Relaxed surfaces of SiHfAs (P4/nmm)

Miller indices refer to the conventional cell with roughly a = 3.6 Å, c = 8.2 Å. A slab's termination, or an adsorbate's site, needn't be the most stable one. Unless it was free, the lattice is the bulk crystal's, which may come from another functional.

A (001) slab with S added as an adsorbate (As16Hf16SSi16), relaxed in RPBE with the first 24 atoms held:
49
Lattice="7.2408 0 0 0 7.2408 0 0 0 29.7669" pbc="T T F"
As 2.715 2.715 6.359
As 6.336 2.715 6.359
As 2.715 6.336 6.359
As 6.336 6.336 6.359
Hf 0.905 0.905 7.281
Hf 4.525 0.905 7.281
Hf 0.905 4.525 7.281
Hf 4.525 4.525 7.281
Si 2.715 0.905 9.475
Si 6.336 0.905 9.475
Si 0.905 2.715 9.475
Si 4.525 2.715 9.475
Si 2.715 4.525 9.475
Si 6.336 4.525 9.475
Si 0.905 6.336 9.475
Si 4.525 6.336 9.475
Hf 2.715 2.715 11.641
Hf 6.336 2.715 11.641
Hf 2.715 6.336 11.641
Hf 6.336 6.336 11.641
As 0.905 0.905 12.676
As 4.525 0.905 12.676
As 0.905 4.525 12.676
As 4.525 4.525 12.676
As 2.715 2.715 14.586
As 6.344 2.715 14.587
As 2.713 6.336 14.586
As 6.346 6.336 14.59
Hf 0.911 0.906 15.631
Hf 4.528 0.901 15.614
Hf 0.911 4.525 15.631
Hf 4.528 4.53 15.614
Si 2.725 0.909 17.792
Si 6.336 0.905 17.794
Si 0.908 2.715 17.767
Si 4.538 2.715 17.769
Si 2.725 4.521 17.792
Si 6.336 4.526 17.794
Si 4.526 6.336 17.789
Si 0.911 6.336 17.867
Hf 6.274 2.715 19.944
Hf 2.769 2.715 19.976
Hf 2.819 6.336 20.023
Hf 6.21 6.336 20.031
As 0.908 0.93 20.824
As 0.908 4.501 20.824
As 4.531 0.906 21.083
As 4.531 4.524 21.083
S 1.267 2.715 22.363
